Relaxed point defects in La3Ga5O12 (Ia-3d)

Each is one defect in a periodic cell, named by the atoms that it adds and removes. Nearby atoms may have rearranged, and its site needn't be the most stable one. Unless it was free, the lattice is the bulk crystal's, which may come from another functional.

One interstitial Ga atom (Ga21La12O48, charge +3), loosely relaxed in r2SCAN:
81
Lattice="6.3306 6.3306 -6.3306 6.3306 6.3306 6.3306 6.3306 -6.3306 -6.3306" pbc="T T T"
O 12.344 0.829 -10.851
Ga 10.957 1.577 -10.027
O 11.278 3.326 -9.213
O 13.997 2.566 -9.132
Ga 10.749 -0.935 -8.705
O 9.999 0.814 -8.687
Ga 12.714 3.092 -7.918
O 10.175 -2.453 -7.69
O 8.862 3.601 -7.617
O 8.165 -0.383 -6.922
O 7.027 -4.372 -6.775
O 13.254 4.462 -6.801
O 12.055 1.823 -6.747
La 15.829 4.744 -6.35
La 9.467 1.612 -6.272
Ga 9.509 4.809 -6.327
Ga 9.483 -1.485 -6.214
O 6.954 1.914 -5.921
O 10.822 -0.34 -5.69
O 8.232 6.022 -5.72
O 14.499 6.709 -5.721
O 15.139 2.724 -5.113
O 10.134 3.601 -5.068
O 8.965 -2.763 -5.029
La 6.622 -2.947 -4.867
La 12.625 3.181 -4.802
Ga 6.341 3.232 -4.735
O 6.751 -0.587 -4.451
O 13.07 0.681 -4.46
O 12.221 5.703 -4.503
O 16.165 4.926 -3.88
O 9.118 1.318 -3.809
O 9.886 7.648 -3.829
O 7.664 3.819 -3.572
O 5.041 2.603 -3.52
O 13.983 8.903 -3.515
Ga 15.718 3.105 -3.313
Ga 7.959 0.02 -3.15
La 11.101 0.022 -3.166
La 4.808 0.191 -3.241
Ga 9.526 3.205 -3.203
La 7.892 6.347 -3.207
Ga 11.049 6.35 -3.19
La 14.161 6.315 -3.219
Ga 9.553 9.483 -3.131
O 11.356 2.546 -2.805
O 13.927 3.828 -2.828
O 9.129 -1.288 -2.543
O 2.793 1.386 -2.512
O 9.888 5.053 -2.535
O 6.757 0.654 -1.879
O 12.263 6.998 -1.914
O 6.098 5.576 -1.801
Ga 12.637 3.199 -1.635
La 6.509 3.093 -1.544
La 12.619 9.52 -1.54
O 8.91 2.79 -1.307
O 10.162 9.11 -1.294
O 4.459 -0.385 -0.744
O 8.241 6.69 -0.663
O 10.805 0.409 -0.646
O 12.009 4.504 -0.434
Ga 9.446 1.529 -0.09
La 9.553 4.771 -0.053
Ga 9.501 7.901 -0.052
Ga 6.305 -0.024 -0.036
Ga 12.693 0.074 -0.043
La 3.225 1.614 -0.029
Ga 6.409 6.322 0.05
Ga 12.65 6.404 -0.045
O 5.69 1.879 0.397
O 12.056 10.867 0.411
O 7.046 4.44 0.455
O 10.821 6.76 0.619
O 10.031 2.602 1.372
Ga 6.316 3.174 1.597
O 9.149 5.224 2.496
O 5.056 3.815 2.789
Ga 9.232 3.545 3.211
Ga 7.903 6.462 3.185
O 6.771 5.737 4.457

One interstitial Ga atom (Ga21La12O48, charge +1), loosely relaxed in r2SCAN:
81
Lattice="6.3306 6.3306 -6.3306 6.3306 6.3306 6.3306 6.3306 -6.3306 -6.3306" pbc="T T T"
O 12.463 0.497 -10.984
Ga 11.365 -0.288 -9.671
O 14.041 2.539 -9.157
O 11.446 3.629 -8.984
Ga 11.168 1.716 -8.639
O 9.322 1.624 -8.533
Ga 12.991 3.347 -7.904
O 8.717 3.759 -7.583
O 8.152 -0.434 -6.937
O 12.056 1.918 -6.911
O 7.024 -4.439 -6.793
O 13.427 4.527 -6.636
Ga 9.514 -1.563 -6.379
Ga 9.58 4.787 -6.33
La 15.902 4.784 -6.32
La 9.242 1.637 -6.137
O 6.893 1.82 -5.922
O 10.785 -0.298 -5.81
O 8.312 5.983 -5.724
O 14.568 6.756 -5.658
O 8.887 -2.753 -5.072
O 15.206 2.771 -5.042
O 10.186 3.565 -5.04
La 6.352 -3.223 -4.817
Ga 6.335 3.154 -4.755
La 12.664 3.16 -4.764
O 13.03 0.671 -4.516
O 12.298 5.695 -4.465
O 6.702 -0.697 -4.434
O 16.278 4.999 -3.83
O 9.976 7.648 -3.821
O 9.073 1.285 -3.74
O 5.062 2.503 -3.561
O 7.689 3.767 -3.628
O 13.764 8.894 -3.62
La 4.75 0 -3.16
Ga 7.902 -0.041 -3.152
La 11.061 0.018 -3.178
Ga 3.183 3.146 -3.181
La 8.033 6.316 -3.218
Ga 11.124 6.332 -3.177
La 14.275 6.305 -3.151
Ga 9.537 3.176 -3.143
O 11.385 2.529 -2.8
O 13.965 3.806 -2.811
O 2.783 1.304 -2.55
O 9.076 -1.316 -2.506
O 9.941 5.032 -2.532
O 6.738 0.599 -1.862
O 6.175 5.454 -1.914
O 12.279 6.934 -1.856
La 6.418 3.1 -1.601
Ga 12.678 3.174 -1.618
La 12.588 9.44 -1.595
O 8.915 2.78 -1.269
O 3.831 3.586 -1.338
O 10.129 9.106 -1.294
O 4.554 -0.402 -0.667
O 10.816 0.431 -0.65
O 8.212 6.745 -0.641
O 11.992 4.413 -0.396
Ga 0.109 -0.026 -0.109
Ga 6.375 0.05 0.036
La 3.208 1.605 -0.031
Ga 9.536 1.599 0.05
La 9.482 4.758 -0.004
Ga 6.36 6.28 -0.039
Ga 12.628 6.27 -0.002
Ga 9.516 7.914 0.008
O 5.673 1.882 0.362
O 6.968 4.461 0.409
O 12.061 10.763 0.366
O 10.786 6.7 0.646
O 10.078 2.783 1.422
Ga 6.197 3.217 1.533
O 9.068 5.098 2.51
O 4.977 3.887 2.752
Ga 3.199 3.178 3.125
Ga 7.884 6.408 3.13
Ga 9.112 3.317 3.152
O 6.708 5.715 4.394

One interstitial Ga atom (Ga21La12O48, charge +2, atomic moments summing to 0.8 μB), loosely relaxed in r2SCAN:
81
Lattice="6.3306 6.3306 -6.3306 6.3306 6.3306 6.3306 6.3306 -6.3306 -6.3306" pbc="T T T"
O 12.222 0.561 -10.833
Ga 11.489 -1.103 -10.32
O 14.066 2.634 -9.116
Ga 11.56 1.098 -8.778
O 9.779 1.436 -8.749
Ga 12.728 3.269 -7.967
O 8.812 3.641 -7.578
O 8.217 -0.387 -6.975
O 12.02 1.813 -6.846
O 6.974 -4.396 -6.721
O 13.271 4.493 -6.717
Ga 9.541 -1.553 -6.39
La 15.688 4.731 -6.438
La 9.428 1.622 -6.259
Ga 9.506 4.802 -6.306
O 6.996 1.831 -5.981
O 10.843 -0.351 -5.748
O 5.698 4.458 -5.659
O 8.2 5.998 -5.681
O 14.521 6.763 -5.702
O 8.907 -2.715 -5.062
O 15.12 2.726 -5.076
O 10.147 3.597 -5.022
La 6.367 -3.087 -4.752
Ga 6.481 2.982 -4.702
La 12.63 3.216 -4.74
O 6.715 -0.605 -4.469
O 12.301 5.713 -4.459
O 13.045 0.689 -4.381
O 16.057 4.931 -3.943
O 9.073 1.332 -3.795
O 9.95 7.656 -3.811
O 5.066 2.653 -3.55
O 7.669 3.811 -3.545
O 13.925 8.922 -3.526
La 4.745 0.036 -3.161
Ga 7.894 0.029 -3.17
Ga 15.722 3.126 -3.181
La 8.036 6.377 -3.172
Ga 11.138 6.36 -3.164
La 14.309 6.368 -3.171
La 11.043 0.045 -3.125
Ga 9.525 3.197 -3.128
O 5.034 -2.413 -2.755
O 11.354 2.539 -2.758
O 13.911 3.812 -2.788
O 9.09 -1.25 -2.543
O 2.762 1.312 -2.518
O 9.928 5.077 -2.515
O 5.779 5.589 -2.213
O 6.715 0.665 -1.868
O 12.309 6.997 -1.873
Ga 12.643 3.202 -1.585
La 12.641 9.526 -1.558
La 6.376 3.132 -1.55
O 8.896 2.781 -1.264
O 3.799 3.569 -1.347
O 10.163 9.11 -1.3
O 4.467 -0.346 -0.618
O 10.799 0.36 -0.604
O 8.149 6.71 -0.644
O 12.014 4.48 -0.391
Ga 12.715 0.112 -0.07
Ga 6.313 0.053 0.031
La 3.19 1.635 -0.002
Ga 9.531 1.589 0.047
La 9.526 4.75 0.013
Ga 12.664 6.31 -0.038
Ga 9.491 7.91 -0.023
Ga 6.408 6.331 0.201
O 5.694 1.916 0.421
O 6.959 4.491 0.393
O 10.792 6.746 0.624
O 10.144 2.792 1.345
Ga 6.321 3.204 1.606
O 9.073 5.08 2.53
O 5.049 3.875 2.788
Ga 3.224 3.214 3.121
Ga 9.433 3.268 3.197
Ga 7.906 6.348 3.216
O 6.708 5.704 4.497

O in place of one La atom (Ga20La11O49, charge -1), loosely relaxed in r2SCAN:
80
Lattice="6.3306 6.3306 -6.3306 6.3306 6.3306 6.3306 6.3306 -6.3306 -6.3306" pbc="T T T"
O 12.187 0.736 -10.975
Ga 11.115 0.018 -9.738
O 13.963 2.698 -9.08
O 9.964 1.243 -8.904
Ga 12.666 3.147 -7.895
O 8.877 3.498 -7.65
O 8.226 -0.372 -6.948
O 7.006 -4.445 -6.764
O 12.05 1.827 -6.713
O 13.274 4.452 -6.681
La 9.526 1.572 -6.351
Ga 9.489 4.721 -6.357
La 15.789 4.761 -6.362
Ga 9.521 -1.595 -6.345
Ga 6.327 0.003 -6.31
Ga 12.636 6.305 -6.279
O 6.965 1.92 -5.899
O 8.183 5.89 -5.885
O 10.863 -0.395 -5.784
O 14.528 6.742 -5.677
O 8.868 -2.728 -5.036
O 15.197 2.801 -5.002
O 10.128 3.544 -5.037
Ga 6.171 3.179 -4.797
La 6.366 -3.236 -4.711
La 12.677 3.183 -4.722
O 6.724 -0.595 -4.442
O 13.046 0.68 -4.357
O 12.25 5.7 -4.423
O 9.066 1.373 -3.795
O 16.209 5.024 -3.828
O 9.971 7.714 -3.83
O 7.537 3.911 -3.581
O 13.945 8.849 -3.55
O 5.046 2.512 -3.523
La 4.733 -0.05 -3.153
Ga 7.913 0.024 -3.161
La 11.057 0.007 -3.132
Ga 3.165 3.163 -3.125
Ga 9.627 3.2 -3.13
Ga 10.965 6.35 -3.147
La 14.231 6.336 -3.139
Ga 9.463 9.441 -3.14
O 7.375 5.265 -2.885
O 11.419 2.503 -2.751
O 13.963 3.833 -2.759
O 5.017 -2.549 -2.746
O 9.111 -1.249 -2.522
O 2.791 1.292 -2.51
O 10.02 4.935 -2.481
O 6.065 5.404 -2.27
O 6.721 0.606 -1.841
O 12.254 6.963 -1.848
Ga 12.684 3.198 -1.554
La 12.646 9.491 -1.583
La 6.353 3.02 -1.519
O 8.842 2.753 -1.33
O 3.836 3.547 -1.287
O 10.137 9.107 -1.262
O 10.755 0.407 -0.686
O 4.477 -0.418 -0.619
O 12.058 4.468 -0.353
O 8.177 6.741 -0.437
La 9.497 4.797 -0.12
Ga 0.033 0.011 -0.006
Ga 9.5 1.598 0.003
Ga 9.49 7.933 0.036
La 3.127 1.529 0.139
Ga 6.441 6.375 0.187
O 5.707 1.857 0.433
O 6.929 4.46 0.381
O 11.942 10.804 0.376
O 10.803 6.75 0.652
O 10.088 2.82 1.269
Ga 6.311 3.176 1.61
O 9.074 5.04 2.549
O 5.04 3.845 2.789
Ga 9.499 3.159 3.133
Ga 7.922 6.334 3.232
O 6.68 5.67 4.452

O in place of one La atom (Ga20La11O49, charge -3), loosely relaxed in r2SCAN:
80
Lattice="6.3306 6.3306 -6.3306 6.3306 6.3306 6.3306 6.3306 -6.3306 -6.3306" pbc="T T T"
O 12.157 0.716 -10.882
Ga 9.498 -3.148 -9.46
Ga 11.218 -0.004 -9.492
O 13.957 2.723 -9.062
O 9.904 1.316 -8.917
O 11.949 -0.609 -7.944
Ga 12.665 3.218 -7.884
O 8.868 3.517 -7.637
O 8.24 -0.39 -6.983
O 6.998 -4.458 -6.731
O 12.015 1.941 -6.687
O 13.31 4.503 -6.683
Ga 9.508 4.723 -6.352
Ga 9.53 -1.586 -6.317
Ga 12.68 0.05 -6.325
La 9.544 1.565 -6.347
La 15.833 4.781 -6.323
Ga 6.368 6.318 -6.26
O 6.951 1.845 -5.99
O 8.207 5.901 -5.88
O 14.554 6.759 -5.681
O 10.757 -0.389 -5.568
O 10.199 3.551 -5.062
O 8.853 -2.745 -5.022
O 15.199 2.824 -5.01
Ga 6.221 3.107 -4.82
La 6.35 -3.263 -4.689
La 12.676 3.2 -4.729
O 12.26 5.739 -4.454
O 6.742 -0.596 -4.449
O 13.043 0.679 -4.423
O 9.146 1.302 -3.811
O 7.741 3.47 -3.77
O 16.254 5.042 -3.774
O 9.972 7.715 -3.826
O 5.015 2.508 -3.571
O 13.94 8.855 -3.571
O 7.102 4.738 -3.26
La 4.752 -0.007 -3.156
Ga 7.936 0.026 -3.158
Ga 10.971 6.338 -3.167
La 14.262 6.347 -3.168
La 11.09 -0.008 -3.15
Ga 9.618 3.177 -3.144
Ga 9.466 9.453 -3.135
O 13.96 3.834 -2.752
O 5.022 -2.51 -2.749
O 11.431 2.498 -2.745
O 9.126 -1.257 -2.494
O 2.772 1.3 -2.538
O 10.03 4.925 -2.491
O 6.737 0.645 -1.87
O 12.257 6.939 -1.879
La 6.322 3.32 -1.627
La 12.663 9.486 -1.613
Ga 12.693 3.181 -1.546
O 8.868 2.765 -1.319
O 3.769 3.506 -1.259
O 10.15 9.12 -1.255
O 4.485 -0.409 -0.639
O 10.791 0.412 -0.644
O 8.183 6.768 -0.455
O 12.07 4.453 -0.344
La 9.47 4.819 -0.124
Ga 6.332 0.041 0.009
Ga 9.518 1.617 0.003
Ga 12.668 6.311 -0.009
Ga 9.486 7.942 0.033
La 3.155 1.532 0.135
O 5.71 1.892 0.369
O 6.972 4.472 0.431
O 11.992 10.764 0.362
O 10.803 6.75 0.641
O 10.1 2.849 1.265
Ga 6.311 3.166 1.574
O 9.094 5.05 2.553
O 5.041 3.816 2.782
Ga 9.5 3.166 3.137
Ga 7.908 6.341 3.184
O 6.708 5.672 4.451

O in place of one La atom (Ga20La11O49, charge -5), loosely relaxed in r2SCAN:
80
Lattice="6.3306 6.3306 -6.3306 6.3306 6.3306 6.3306 6.3306 -6.3306 -6.3306" pbc="T T T"
O 12.101 0.85 -10.953
Ga 11.375 -0.178 -9.568
O 13.971 2.714 -9.051
O 9.913 1.321 -8.948
Ga 12.692 3.246 -7.874
O 11.73 -0.484 -7.77
O 8.904 3.517 -7.644
O 8.286 -0.389 -6.976
O 7.017 -4.438 -6.746
O 13.311 4.525 -6.661
O 12.051 1.996 -6.643
La 9.623 1.523 -6.39
Ga 9.501 4.728 -6.36
Ga 9.599 -1.58 -6.331
Ga 12.688 0.045 -6.26
Ga 6.359 0.053 -6.319
La 15.833 4.772 -6.334
Ga 6.362 6.317 -6.242
O 6.957 1.906 -6.003
O 8.202 5.897 -5.837
O 14.566 6.767 -5.657
O 10.798 -0.459 -5.462
O 10.145 3.553 -5.063
O 8.877 -2.747 -5.036
O 15.138 2.8 -5.042
La 6.38 -3.227 -4.69
La 12.641 3.235 -4.694
Ga 6.319 3.334 -4.678
O 6.774 -0.527 -4.459
O 12.254 5.751 -4.451
O 13.073 0.689 -4.408
O 9.373 1.168 -3.88
O 16.17 5.041 -3.829
O 9.959 7.7 -3.84
O 4.938 2.454 -3.631
O 13.956 8.869 -3.589
O 7.702 2.849 -3.527
O 6.299 4.819 -3.536
Ga 3.209 -3.178 -3.182
La 4.788 0.063 -3.171
Ga 7.981 0.15 -3.184
Ga 9.52 3.119 -3.166
Ga 3.181 3.177 -3.172
Ga 10.952 6.317 -3.168
La 14.31 6.374 -3.152
La 11.139 -0.074 -3.095
Ga 9.475 9.456 -3.144
O 5.064 -2.48 -2.742
O 11.42 2.537 -2.727
O 13.963 3.838 -2.748
O 9.103 -1.252 -2.486
O 2.765 1.304 -2.524
O 9.935 4.925 -2.521
O 6.756 0.621 -1.853
O 12.244 6.912 -1.882
La 6.348 3.432 -1.704
La 12.689 9.451 -1.581
Ga 12.692 3.201 -1.542
O 3.77 3.498 -1.28
O 10.135 9.098 -1.268
O 8.92 2.751 -1.244
O 4.478 -0.401 -0.64
O 10.794 0.415 -0.643
O 8.177 6.737 -0.479
O 12.089 4.488 -0.337
La 9.499 4.798 -0.116
Ga 6.348 0.067 0.001
Ga 9.469 7.93 0.021
La 3.154 1.542 0.109
Ga 9.555 1.611 0.058
O 11.961 10.786 0.238
O 5.704 1.902 0.345
O 7.011 4.478 0.446
O 10.789 6.74 0.623
O 10.134 2.883 1.283
Ga 6.327 3.156 1.557
O 9.146 5.056 2.548
O 5.052 3.768 2.788
Ga 7.946 6.329 3.178
O 6.795 5.653 4.46

O in place of one La atom (Ga20La11O49, charge -2, atomic moments summing to 0.9 μB), loosely relaxed in r2SCAN:
80
Lattice="6.3306 6.3306 -6.3306 6.3306 6.3306 6.3306 6.3306 -6.3306 -6.3306" pbc="T T T"
O 12.209 0.712 -10.933
Ga 11.112 0.077 -9.675
O 13.958 2.704 -9.085
O 9.919 1.286 -8.902
Ga 12.67 3.177 -7.894
O 8.86 3.513 -7.654
O 8.225 -0.404 -6.985
O 6.988 -4.453 -6.764
O 12.031 1.871 -6.706
O 13.294 4.47 -6.686
Ga 9.524 -1.596 -6.354
Ga 9.496 4.727 -6.371
La 9.504 1.568 -6.346
La 15.826 4.757 -6.335
Ga 6.378 6.307 -6.309
Ga 12.653 6.328 -6.315
O 6.958 1.835 -5.994
O 8.206 5.907 -5.878
O 10.838 -0.39 -5.758
O 14.546 6.727 -5.673
O 10.158 3.546 -5.079
O 8.863 -2.73 -5.046
O 15.201 2.822 -4.992
Ga 6.304 3.106 -4.791
La 6.361 -3.245 -4.717
La 12.65 3.198 -4.725
O 6.728 -0.626 -4.461
O 12.24 5.712 -4.451
O 13.034 0.681 -4.366
O 9.974 7.722 -3.85
O 9.139 1.253 -3.849
O 16.252 5.046 -3.782
O 5.028 2.508 -3.567
O 7.64 3.53 -3.622
O 13.935 8.85 -3.571
La 4.744 -0.029 -3.169
Ga 7.928 -0.012 -3.182
Ga 9.5 3.201 -3.194
Ga 10.942 6.332 -3.175
La 14.221 6.33 -3.161
La 11.067 0.002 -3.13
Ga 3.179 3.165 -3.129
Ga 9.463 9.442 -3.143
O 5.021 -2.538 -2.753
O 11.372 2.519 -2.771
O 13.955 3.824 -2.762
O 9.122 -1.277 -2.501
O 2.785 1.289 -2.518
O 9.966 4.941 -2.512
O 7.259 5.491 -2.414
O 6.741 0.616 -1.876
O 5.955 5.745 -1.921
O 12.235 6.932 -1.888
La 6.397 3.12 -1.616
Ga 12.654 3.178 -1.574
La 12.638 9.481 -1.602
O 8.855 2.722 -1.308
O 3.842 3.543 -1.294
O 10.143 9.101 -1.258
O 10.782 0.39 -0.654
O 4.484 -0.413 -0.645
O 12.043 4.453 -0.369
O 8.179 6.779 -0.387
La 9.46 4.79 -0.163
Ga 9.514 1.592 0.012
Ga 12.654 6.304 -0.018
La 3.146 1.536 0.116
Ga 6.404 6.383 0.147
Ga 9.506 7.944 0.061
O 5.732 1.868 0.374
O 6.935 4.474 0.385
O 12.003 10.755 0.391
O 10.802 6.73 0.641
O 10.1 2.824 1.274
Ga 6.308 3.173 1.573
O 9.08 5.045 2.541
O 5.036 3.834 2.767
Ga 9.489 3.176 3.131
Ga 7.917 6.331 3.219
O 6.697 5.657 4.455

O in place of one La atom (Ga20La11O49, charge -4, atomic moments summing to 0.9 μB), loosely relaxed in r2SCAN:
80
Lattice="6.3306 6.3306 -6.3306 6.3306 6.3306 6.3306 6.3306 -6.3306 -6.3306" pbc="T T T"
O 12.121 0.788 -10.94
Ga 11.351 -0.136 -9.537
Ga 9.538 3.142 -9.51
O 13.962 2.706 -9.064
O 9.945 1.295 -8.942
Ga 12.675 3.219 -7.882
O 11.79 -0.571 -7.803
O 8.894 3.511 -7.635
O 8.269 -0.373 -6.97
O 7.008 -4.444 -6.747
O 12.029 1.964 -6.661
O 13.311 4.512 -6.682
Ga 9.508 4.728 -6.352
Ga 9.583 -1.575 -6.329
Ga 6.348 0.034 -6.32
Ga 12.678 0.052 -6.272
La 9.568 1.562 -6.34
La 15.837 4.769 -6.338
Ga 6.361 6.32 -6.277
O 6.929 1.903 -5.968
O 8.199 5.893 -5.857
O 14.568 6.759 -5.673
O 10.757 -0.397 -5.479
O 10.192 3.567 -5.052
O 8.873 -2.745 -5.036
O 15.166 2.808 -5.031
La 6.362 -3.241 -4.694
La 12.669 3.221 -4.72
Ga 6.242 3.288 -4.736
O 6.757 -0.58 -4.453
O 13.06 0.686 -4.411
O 12.273 5.75 -4.448
O 9.226 1.236 -3.807
O 16.236 5.024 -3.81
O 9.975 7.707 -3.84
O 4.965 2.442 -3.605
O 7.778 3.155 -3.642
O 13.962 8.852 -3.578
O 6.405 4.764 -3.521
La 4.773 0.031 -3.162
Ga 7.956 0.033 -3.16
Ga 3.186 3.167 -3.154
Ga 10.981 6.343 -3.161
La 14.321 6.357 -3.159
La 11.115 -0.029 -3.115
Ga 9.605 3.192 -3.131
Ga 9.476 9.448 -3.145
O 13.976 3.841 -2.756
O 5.046 -2.497 -2.745
O 11.43 2.537 -2.738
O 9.126 -1.279 -2.493
O 2.764 1.296 -2.524
O 9.977 4.963 -2.489
O 6.758 0.641 -1.867
O 12.273 6.936 -1.879
La 6.344 3.375 -1.663
La 12.676 9.465 -1.59
Ga 12.708 3.208 -1.547
O 8.9 2.773 -1.27
O 3.773 3.497 -1.269
O 10.137 9.093 -1.271
O 10.786 0.423 -0.662
O 4.485 -0.404 -0.636
O 8.17 6.745 -0.47
O 12.088 4.481 -0.346
La 9.489 4.806 -0.09
Ga 6.346 0.054 0.003
Ga 9.543 1.617 0.033
Ga 9.471 7.93 0.021
La 3.155 1.535 0.116
O 11.945 10.787 0.243
O 5.715 1.895 0.349
O 6.985 4.474 0.444
O 10.79 6.739 0.627
O 10.126 2.864 1.279
Ga 6.327 3.149 1.569
O 9.123 5.048 2.554
O 5.055 3.79 2.783
Ga 7.931 6.33 3.181
O 6.75 5.667 4.448

O in place of one Ga atom (Ga19La12O49, charge +1, atomic moments summing to 1.8 μB), loosely relaxed in r2SCAN:
80
Lattice="6.3306 6.3306 -6.3306 6.3306 6.3306 6.3306 6.3306 -6.3306 -6.3306" pbc="T T T"
Ga 12.67 0.023 -12.631
O 12.292 0.619 -10.754
Ga 11.052 -0.008 -9.489
Ga 9.507 3.132 -9.479
O 14.046 2.472 -9.149
O 9.847 1.271 -8.865
Ga 12.721 3.105 -7.951
O 8.862 3.577 -7.614
O 8.13 -0.408 -6.947
O 12.035 1.843 -6.762
O 13.382 4.423 -6.85
O 6.97 -4.436 -6.729
La 9.507 1.576 -6.391
Ga 9.478 -1.589 -6.324
Ga 9.511 4.755 -6.309
La 15.83 4.777 -6.281
Ga 6.371 -0.076 -6.122
O 6.88 1.814 -6.04
O 10.773 -0.391 -5.726
O 8.236 5.972 -5.65
O 14.582 6.784 -5.726
O 8.925 -2.817 -5
O 15.202 2.764 -5.034
O 10.122 3.539 -5.045
Ga 6.274 3.108 -4.783
La 12.654 3.192 -4.781
La 6.342 -3.211 -4.749
O 12.521 5.541 -4.631
O 13.077 0.611 -4.471
O 6.748 -0.693 -4.36
O 9.075 1.263 -3.854
O 16.168 5.055 -3.785
O 10.109 7.626 -3.711
O 5.01 2.504 -3.558
O 7.586 3.722 -3.625
O 13.944 8.867 -3.555
La 11.113 0.049 -3.177
Ga 9.457 3.058 -3.248
Ga 15.803 3.172 -3.172
La 7.953 6.251 -3.151
La 14.118 6.313 -3.217
Ga 9.5 -3.011 -3.097
La 4.743 -0.034 -3.104
Ga 7.921 0.018 -3.102
O 10.98 6.689 -3.115
O 5.06 -2.587 -2.776
O 11.355 2.501 -2.788
O 13.94 3.79 -2.766
O 9.136 -1.227 -2.488
O 2.78 1.296 -2.512
O 9.655 4.711 -2.287
O 11.867 7.206 -2.212
O 5.969 5.699 -1.9
O 6.727 0.666 -1.847
La 6.322 3.187 -1.594
Ga 12.628 3.182 -1.596
La 12.699 9.645 -1.598
O 8.837 2.758 -1.309
O 3.787 3.579 -1.304
O 10.135 9.155 -1.286
O 4.466 -0.402 -0.649
O 10.836 0.412 -0.635
O 8.232 6.738 -0.649
O 12.035 4.498 -0.388
La 3.178 1.585 -0.073
Ga 6.376 -0.016 -0.018
Ga 9.557 1.602 0
Ga 6.341 6.334 -0.009
Ga 9.524 7.931 -0.009
La 9.461 4.76 0.109
O 5.672 1.872 0.394
O 6.958 4.462 0.397
O 12.038 10.804 0.409
O 10.817 6.72 0.64
O 10.166 2.772 1.309
Ga 6.308 3.158 1.58
O 9.107 5.026 2.578
O 5.042 3.852 2.78
Ga 7.924 6.349 3.168
O 6.751 5.731 4.483

O in place of one Ga atom (Ga19La12O49, charge -1), loosely relaxed in r2SCAN:
80
Lattice="6.3306 6.3306 -6.3306 6.3306 6.3306 6.3306 6.3306 -6.3306 -6.3306" pbc="T T T"
O 12.289 0.602 -10.791
Ga 11.081 -0.016 -9.504
O 13.909 2.519 -9.103
O 9.867 1.267 -8.869
Ga 12.622 3.134 -7.938
O 8.839 3.551 -7.607
O 8.123 -0.368 -7
O 13.38 4.427 -6.889
O 6.962 -4.48 -6.745
O 11.98 1.873 -6.724
Ga 9.448 -1.554 -6.397
Ga 12.649 0.012 -6.359
La 9.469 1.581 -6.368
Ga 9.514 4.753 -6.331
La 15.798 4.768 -6.329
Ga 6.351 6.324 -6.333
Ga 6.284 -0.077 -6.246
O 6.888 1.839 -5.995
O 14.608 6.793 -5.786
O 10.764 -0.384 -5.748
O 8.21 5.925 -5.725
O 8.772 -2.656 -5.092
O 15.2 2.781 -5.039
O 10.121 3.565 -5.015
Ga 6.354 3.16 -4.758
La 12.672 3.226 -4.781
La 6.327 -3.235 -4.738
O 12.644 5.51 -4.697
O 13.05 0.61 -4.471
O 6.693 -0.659 -4.422
O 9.658 7.784 -3.974
O 9.084 1.258 -3.839
O 16.174 5.049 -3.796
O 5.061 2.555 -3.558
O 7.688 3.794 -3.579
O 13.904 8.831 -3.528
Ga 9.451 -3.158 -3.215
Ga 7.913 -0.038 -3.168
La 11.083 -0.021 -3.208
Ga 9.506 3.081 -3.192
Ga 15.817 3.165 -3.167
La 14.102 6.303 -3.217
La 8.087 6.388 -3.175
La 4.735 -0.019 -3.107
Ga 15.805 9.451 -3.149
O 4.989 -2.551 -2.779
O 11.354 2.521 -2.787
O 13.951 3.77 -2.741
O 11.368 5.746 -2.66
O 9.124 -1.299 -2.555
O 2.773 1.285 -2.555
O 10.063 5.146 -2.27
O 6.748 0.663 -1.898
O 5.966 5.704 -1.889
O 11.906 6.782 -1.75
La 6.335 3.202 -1.591
Ga 12.634 3.165 -1.577
La 12.597 9.526 -1.603
O 8.902 2.835 -1.332
O 3.809 3.576 -1.313
O 10.12 9.121 -1.299
O 10.829 0.396 -0.681
O 4.486 -0.416 -0.647
O 8.195 6.74 -0.617
O 12 4.398 -0.32
Ga 6.403 -0.022 -0.06
Ga 9.563 1.614 -0.061
Ga 9.51 7.921 -0.005
La 3.208 1.597 0.062
La 9.448 4.763 0.121
O 5.726 1.865 0.347
O 6.953 4.452 0.408
O 12.037 10.783 0.394
O 10.743 6.717 0.737
O 10.118 2.757 1.303
Ga 6.308 3.13 1.572
O 9.071 5.002 2.578
O 5.021 3.81 2.737
Ga 7.9 6.333 3.169
O 6.712 5.66 4.445
